Relaxed structures: RuB

The outermost plane of Ru on both faces of a (11-20) film of RuB was replaced by Fe, Co or Os. The film has 10 atoms in its cell. They relaxed, at the in-plane lattice that an earlier step gave it.

A (11-20) film of RuB, about 7 Å thick, relaxed in PBEsol:
10
Lattice="4.9186 0 0 0 2.8396 0 0 0 18.6797" pbc="T T F"
Ru 2.407 0 6.54
B 0.997 1.42 6.772
Ru 4.874 0 7.926
B 3.225 1.42 7.87
Ru 2.429 0 9.34
B 0.796 1.42 9.34
Ru 4.874 0 10.754
B 3.225 1.42 10.81
B 0.997 1.42 11.908
Ru 2.407 0 12.139

A (11-20) film of RuB, about 7 Å thick, with Fe for the outermost Ru, spin-polarized, relaxed in PBEsol:
10
Lattice="4.9186 0 0 0 2.8396 0 0 0 18.5999" pbc="T T F"
Fe 2.402 0 6.579
B 1.355 1.42 7.375
B 3.145 1.42 7.75
Ru 4.784 0 7.853
Ru 2.292 0 9.3
B 0.566 1.42 9.3
Ru 4.784 0 10.747
B 3.145 1.42 10.85
B 1.355 1.42 11.225
Fe 2.402 0 12.021

A (11-20) film of RuB, about 7 Å thick, with Co for the outermost Ru, spin-polarized, relaxed in PBEsol:
10
Lattice="4.9186 0 0 0 2.8396 0 0 0 18.5999" pbc="T T F"
Co 2.388 0 6.626
B 1.355 1.42 7.388
B 3.154 1.42 7.749
Ru 4.783 0 7.862
Ru 2.301 0 9.3
B 0.57 1.42 9.3
Ru 4.783 0 10.738
B 3.154 1.42 10.851
B 1.355 1.42 11.212
Co 2.388 0 11.974

A (11-20) film of RuB, about 7 Å thick, with Os for the outermost Ru, relaxed in PBEsol:
10
Lattice="4.9186 0 0 0 2.8396 0 0 0 18.5999" pbc="T T F"
Os 2.396 0 6.526
B 0.928 1.42 6.584
Ru 4.895 0 7.861
B 3.272 1.42 7.851
Ru 2.446 0 9.3
B 0.805 1.42 9.3
Ru 4.895 0 10.738
B 3.272 1.42 10.749
B 0.928 1.42 12.016
Os 2.396 0 12.074
